Relaxed structures from a DFT study of Ag on Si's site in Si (Fd-3m)

They can include metastable forms, forms that only their symmetry keeps from distorting, and reference structures, such as a clean host or a free molecule. Many lattices were held, and may come from another functional. Learned potentials proposed many of the starting structures, and made any amorphous part.

A supercell with the defect (1 Ag and 215 Si atoms, charge -1, net moment 2 μB), relaxed in HSE06:
216
Lattice="16.3327 0 0 0 0 16.3327 0 -16.3327 0" pbc="T T T"
Si 0.679 -15.655 0.679
Si 6.122 -15.654 0.679
Si 11.568 -15.657 0.682
Si 3.399 -12.926 0.679
Si 8.842 -12.932 0.682
Si 14.288 -12.936 0.683
Si 0.675 -10.239 0.711
Si 6.119 -10.206 0.679
Si 11.562 -10.211 0.683
Si 3.39 -7.493 0.668
Si 8.844 -7.487 0.679
Si 14.259 -7.491 0.712
Si 0.673 -4.777 0.667
Si 6.115 -4.77 0.67
Si 11.572 -4.767 0.68
Si 3.396 -2.052 0.67
Si 8.845 -2.044 0.679
Si 14.293 -2.047 0.68
Si 4.763 -14.29 2.039
Si 10.207 -14.292 2.042
Si 15.65 -14.297 2.045
Si 7.481 -11.569 2.041
Si 12.928 -11.571 2.043
Si 15.646 -8.853 2.048
Si 4.761 -8.84 2.04
Si 10.202 -8.849 2.045
Si 2.037 -6.129 2.034
Si 7.481 -6.124 2.038
Si 4.76 -3.406 2.036
Si 10.209 -3.403 2.039
Si 15.659 -3.405 2.04
Si 2.043 -0.685 2.038
Si 7.485 -0.681 2.039
Si 12.93 -0.685 2.041
Si 2.034 -11.59 2.064
Si 12.907 -6.132 2.065
Si 3.401 -15.651 3.399
Si 8.846 -15.653 3.402
Si 14.289 -15.658 3.405
Si 0.677 -12.945 3.419
Si 6.121 -12.929 3.402
Si 11.567 -12.932 3.403
Si 3.399 -10.206 3.4
Si 8.841 -10.21 3.405
Si 14.289 -10.21 3.408
Si 0.678 -7.488 3.401
Si 6.125 -7.486 3.405
Si 11.554 -7.49 3.419
Si 3.398 -4.768 3.397
Si 8.848 -4.765 3.399
Si 14.292 -4.767 3.4
Si 0.68 -2.041 3.404
Si 6.123 -2.043 3.397
Si 11.57 -2.045 3.403
Si 2.043 -14.295 4.769
Si 7.485 -14.29 4.763
Si 12.929 -14.293 4.764
Si 4.762 -11.566 4.763
Si 10.206 -11.57 4.764
Si 15.65 -11.571 4.77
Si 2.041 -8.846 4.764
Si 7.484 -8.848 4.767
Si 12.928 -8.849 4.77
Si 4.762 -6.124 4.762
Si 10.204 -6.123 4.77
Si 15.653 -6.125 4.764
Si 2.042 -3.404 4.762
Si 7.487 -3.402 4.759
Si 12.933 -3.404 4.763
Si 4.764 -0.679 4.759
Si 10.209 -0.681 4.763
Si 15.651 -0.682 4.767
Si 11.57 -15.654 6.126
Si 0.68 -15.649 6.122
Si 6.124 -15.65 6.124
Si 3.402 -12.926 6.126
Si 8.845 -12.929 6.126
Si 14.289 -12.932 6.13
Si 0.681 -10.207 6.128
Si 6.121 -10.207 6.126
Si 11.567 -10.21 6.129
Si 3.402 -7.485 6.125
Si 8.85 -7.487 6.122
Si 14.292 -7.485 6.128
Si 0.681 -4.764 6.125
Si 6.127 -4.763 6.12
Si 11.573 -4.764 6.126
Si 3.404 -2.039 6.12
Si 8.849 -2.042 6.124
Si 14.292 -2.045 6.126
Si 4.764 -14.286 7.485
Si 10.209 -14.29 7.486
Si 15.653 -14.293 7.488
Si 2.043 -11.565 7.491
Si 7.484 -11.566 7.486
Si 12.93 -11.568 7.492
Si 4.763 -8.844 7.489
Si 10.206 -8.846 7.487
Si 15.656 -8.843 7.492
Si 2.044 -6.123 7.488
Si 7.5 -6.121 7.473
Si 12.934 -6.123 7.491
Si 4.767 -3.399 7.479
Si 10.213 -3.402 7.485
Si 15.655 -3.403 7.489
Si 2.045 -0.667 7.473
Si 7.487 -0.679 7.485
Si 12.933 -0.682 7.486
Si 8.849 -15.65 8.848
Si 14.293 -15.654 8.85
Si 3.405 -15.647 8.844
Si 0.681 -12.932 8.847
Si 6.123 -12.924 8.848
Si 8.845 -10.207 8.85
Si 6.147 -7.48 8.824
Si 11.567 -7.485 8.847
Si 3.41 -4.756 8.842
Si 8.852 -4.762 8.844
Si 0.686 -2.019 8.825
Si 6.126 -2.04 8.847
Si 11.575 -2.043 8.848
Si 11.569 -12.93 8.851
Si 3.395 -10.198 8.858
Si 14.293 -10.206 8.854
Si 0.684 -7.482 8.855
Si 14.301 -4.771 8.858
Si 2.043 -14.29 10.209
Si 7.485 -14.286 10.207
Si 12.934 -14.29 10.21
Si 4.76 -11.563 10.211
Si 10.209 -11.565 10.21
Si 15.659 -11.568 10.211
Si 2.046 -8.828 10.229
Si 7.483 -8.844 10.208
Si 12.931 -8.84 10.211
Si 4.797 -6.124 10.175
Si 10.209 -6.124 10.209
Si 15.671 -6.12 10.229
Si 2.042 -3.371 10.176
Si 7.492 -3.4 10.206
Si 12.936 -3.406 10.211
Si 4.766 -0.674 10.206
Si 10.213 -0.681 10.207
Si 15.655 -0.683 10.208
Si 3.431 -7.436 11.541
Si 0.73 -4.737 11.542
Si 0.682 -15.653 11.569
Si 11.573 -15.654 11.571
Si 6.127 -15.648 11.568
Si 3.399 -12.925 11.573
Si 8.845 -12.926 11.571
Si 14.292 -12.926 11.573
Si 0.672 -10.195 11.584
Si 6.115 -10.197 11.575
Si 11.572 -10.207 11.573
Si 8.846 -7.484 11.569
Si 14.303 -7.494 11.583
Si 6.129 -4.757 11.563
Si 11.574 -4.768 11.573
Si 14.302 -2.052 11.576
Si 3.41 -2.038 11.563
Si 8.851 -2.039 11.568
Si 4.762 -14.29 12.929
Si 10.203 -14.296 12.93
Si 15.653 -14.291 12.93
Si 2.037 -11.563 12.933
Si 7.481 -11.564 12.93
Si 12.906 -11.593 12.937
Si 15.588 -8.91 12.944
Si 4.744 -8.827 12.924
Si 10.208 -8.846 12.93
Si 2.115 -6.054 12.861
Si 7.483 -6.122 12.928
Si 12.936 -6.129 12.934
Si 4.798 -3.369 12.93
Si 10.209 -3.404 12.929
Si 15.672 -3.423 12.925
Si 2.044 -0.683 12.928
Si 7.5 -0.666 12.926
Si 12.935 -0.686 12.93
Ag 0.717 -7.447 14.237
Si 3.433 -4.734 14.241
Si 3.403 -15.653 14.29
Si 14.292 -15.653 14.292
Si 8.85 -15.649 14.292
Si 0.678 -12.928 14.293
Si 6.126 -12.933 14.291
Si 11.553 -12.946 14.295
Si 3.39 -10.197 14.297
Si 8.846 -10.207 14.292
Si 14.257 -10.242 14.296
Si 6.119 -7.482 14.289
Si 11.57 -7.488 14.293
Si 8.846 -4.764 14.29
Si 14.302 -4.777 14.298
Si 0.684 -2.048 14.289
Si 6.148 -2.018 14.285
Si 11.566 -2.04 14.291
Si 4.763 -11.567 15.645
Si 7.481 -8.845 15.649
Si 4.744 -6.119 15.633
Si 2.047 -3.423 15.633
Si 7.483 -3.401 15.649
Si 12.932 -3.404 15.646
Si 4.765 -0.684 15.649
Si 15.654 -0.686 15.649
Si 2.04 -14.292 15.651
Si 7.485 -14.293 15.653
Si 12.926 -14.296 15.654
Si 10.203 -11.573 15.654
Si 15.645 -11.576 15.659
Si 2.033 -8.909 15.713
Si 12.922 -8.854 15.659
Si 10.207 -6.126 15.651
Si 15.589 -6.135 15.714
Si 10.206 -0.681 15.653

A supercell with the defect (1 Ag and 215 Si atoms, charge -1), relaxed in HSE06:
216
Lattice="16.3327 0 0 0 0 16.3327 0 -16.3327 0" pbc="T T T"
Si 11.567 -15.65 0.682
Si 0.682 -15.65 0.683
Si 6.14 -15.648 0.693
Si 3.402 -12.92 0.681
Si 8.85 -12.928 0.677
Si 14.291 -12.923 0.679
Si 0.679 -10.202 0.67
Si 6.125 -10.208 0.682
Si 11.571 -10.207 0.675
Si 3.4 -7.489 0.678
Si 8.847 -7.486 0.681
Si 14.29 -7.498 0.676
Si 0.682 -4.774 0.685
Si 6.12 -4.766 0.679
Si 11.567 -4.773 0.685
Si 3.405 -2.045 0.684
Si 8.83 -2.046 0.696
Si 14.29 -2.045 0.683
Si 4.766 -14.285 2.039
Si 10.21 -14.287 2.04
Si 15.651 -14.286 2.04
Si 2.042 -11.555 2.038
Si 7.487 -11.57 2.041
Si 12.931 -11.562 2.041
Si 4.762 -8.846 2.042
Si 10.209 -8.849 2.041
Si 15.653 -8.846 2.042
Si 2.04 -6.135 2.046
Si 7.484 -6.124 2.042
Si 12.93 -6.137 2.04
Si 4.761 -3.407 2.044
Si 10.206 -3.407 2.041
Si 15.652 -3.408 2.041
Si 2.042 -0.682 2.041
Si 7.484 -0.68 2.044
Si 12.929 -0.68 2.04
Si 3.404 -15.647 3.394
Si 8.834 -15.647 3.387
Si 14.289 -15.65 3.398
Si 0.68 -12.916 3.395
Si 6.123 -12.926 3.405
Si 11.571 -12.923 3.399
Si 3.401 -10.201 3.408
Si 8.847 -10.208 3.403
Si 14.29 -10.2 3.405
Si 0.678 -7.489 3.414
Si 6.123 -7.485 3.404
Si 11.57 -7.491 3.409
Si 3.398 -4.77 3.403
Si 8.847 -4.765 3.407
Si 14.29 -4.773 3.398
Si 0.679 -2.043 3.399
Si 6.134 -2.044 3.392
Si 11.567 -2.044 3.397
Si 4.791 -0.672 4.734
Si 10.175 -0.686 4.729
Si 2.043 -14.279 4.75
Si 7.489 -14.285 4.762
Si 12.925 -14.29 4.757
Si 4.762 -11.564 4.767
Si 10.211 -11.566 4.765
Si 15.649 -11.564 4.763
Si 2.037 -8.849 4.777
Si 7.485 -8.846 4.765
Si 12.934 -8.842 4.777
Si 4.759 -6.127 4.767
Si 10.21 -6.126 4.768
Si 15.654 -6.116 4.773
Si 2.043 -3.4 4.762
Si 7.482 -3.406 4.767
Si 12.93 -3.41 4.753
Si 15.651 -0.678 4.755
Si 0.689 -15.644 6.103
Si 6.131 -15.647 6.121
Si 11.512 -15.647 6.068
Si 3.402 -12.929 6.126
Si 8.845 -12.921 6.125
Si 14.296 -12.938 6.12
Si 0.678 -10.217 6.138
Si 6.119 -10.2 6.127
Si 11.575 -10.212 6.133
Si 3.392 -7.476 6.135
Si 8.849 -7.489 6.128
Si 14.293 -7.473 6.139
Si 6.123 -4.769 6.128
Si 11.571 -4.761 6.128
Si 0.669 -4.735 6.14
Si 3.451 -2.04 6.074
Si 8.845 -2.044 6.124
Si 14.278 -2.038 6.108
Si 2.126 -0.655 7.4
Si 12.84 -0.688 7.396
Si 4.778 -14.28 7.485
Si 10.203 -14.29 7.48
Si 15.626 -14.338 7.481
Si 2.024 -11.598 7.502
Si 7.489 -11.555 7.485
Si 12.935 -11.585 7.491
Si 4.749 -8.848 7.491
Si 10.22 -8.84 7.489
Si 15.652 -8.845 7.495
Si 2.033 -6.103 7.494
Si 7.482 -6.133 7.488
Si 12.948 -6.092 7.505
Si 4.766 -3.398 7.483
Si 10.202 -3.409 7.49
Si 15.672 -3.327 7.51
Si 7.486 -0.68 7.485
Si 14.211 -15.749 8.726
Si 8.845 -15.65 8.847
Si 3.425 -15.644 8.838
Si 6.133 -12.917 8.846
Si 3.389 -10.218 8.849
Si 8.856 -10.202 8.847
Si 6.114 -7.488 8.849
Si 8.843 -4.775 8.848
Si 6.128 -2.043 8.849
Si 11.56 -2.043 8.842
Si 0.769 -1.915 8.76
Si 0.667 -12.989 8.86
Si 11.579 -12.955 8.854
Si 14.296 -10.219 8.852
Si 0.675 -7.472 8.854
Si 11.583 -7.474 8.85
Si 3.389 -4.734 8.859
Si 14.301 -4.701 8.868
Si 12.953 -14.364 10.172
Si 2.046 -14.339 10.234
Si 7.486 -14.286 10.208
Si 4.764 -11.566 10.209
Si 10.215 -11.574 10.202
Si 15.653 -11.597 10.206
Si 2.034 -8.848 10.208
Si 7.485 -8.846 10.207
Si 12.938 -8.847 10.208
Si 4.755 -6.115 10.205
Si 10.205 -6.131 10.212
Si 15.65 -6.096 10.21
Si 7.487 -3.408 10.209
Si 12.928 -3.356 10.246
Si 2.018 -3.328 10.188
Si 4.771 -0.678 10.209
Si 10.204 -0.683 10.207
Ag 15.642 -0.657 10.233
Si 14.312 -12.999 11.548
Si 11.566 -15.663 11.575
Si 6.129 -15.65 11.571
Si 3.406 -12.938 11.562
Si 8.846 -12.923 11.57
Si 0.676 -10.22 11.564
Si 6.12 -10.2 11.568
Si 11.586 -10.223 11.565
Si 3.387 -7.472 11.566
Si 8.851 -7.498 11.57
Si 14.295 -7.475 11.566
Si 6.13 -4.773 11.571
Si 11.562 -4.758 11.564
Si 0.659 -4.702 11.559
Si 3.418 -2.039 11.582
Si 8.845 -2.045 11.57
Si 0.805 -15.748 11.654
Si 14.193 -1.971 11.668
Si 15.689 -14.364 12.905
Si 4.769 -14.29 12.934
Si 10.207 -14.291 12.926
Si 2.037 -11.584 12.925
Si 7.485 -11.559 12.93
Si 12.952 -11.608 12.907
Si 10.221 -8.857 12.925
Si 4.751 -8.839 12.925
Si 15.652 -8.848 12.921
Si 2.022 -6.091 12.913
Si 7.489 -6.136 12.93
Si 12.932 -6.114 12.927
Si 4.775 -3.409 12.931
Si 10.201 -3.406 12.936
Si 15.614 -3.358 12.932
Si 7.487 -0.681 12.931
Si 2.132 -0.69 13.022
Si 12.848 -0.688 13.014
Si 8.846 -15.652 14.292
Si 14.287 -15.659 14.294
Si 3.46 -15.649 14.348
Si 0.673 -12.954 14.28
Si 6.128 -12.926 14.289
Si 11.575 -12.935 14.286
Si 3.394 -10.211 14.284
Si 8.853 -10.206 14.29
Si 14.295 -10.224 14.274
Si 0.677 -7.475 14.278
Si 6.12 -7.489 14.29
Si 11.577 -7.487 14.284
Si 3.4 -4.761 14.289
Si 8.843 -4.771 14.291
Si 14.294 -4.76 14.297
Si 0.685 -2.044 14.301
Si 6.131 -2.044 14.295
Si 11.513 -2.048 14.347
Si 4.763 -11.564 15.647
Si 10.213 -11.571 15.648
Si 15.658 -11.576 15.644
Si 12.936 -8.858 15.638
Si 2.038 -8.84 15.64
Si 10.211 -6.13 15.648
Si 2.047 -14.29 15.656
Si 7.488 -14.288 15.65
Si 12.935 -14.291 15.654
Si 7.485 -8.848 15.651
Si 4.759 -6.126 15.65
Si 15.649 -6.13 15.655
Si 2.039 -3.408 15.659
Si 7.487 -3.409 15.654
Si 12.922 -3.407 15.661
Si 4.798 -0.686 15.685
Si 10.175 -0.679 15.686
Si 15.653 -0.681 15.657
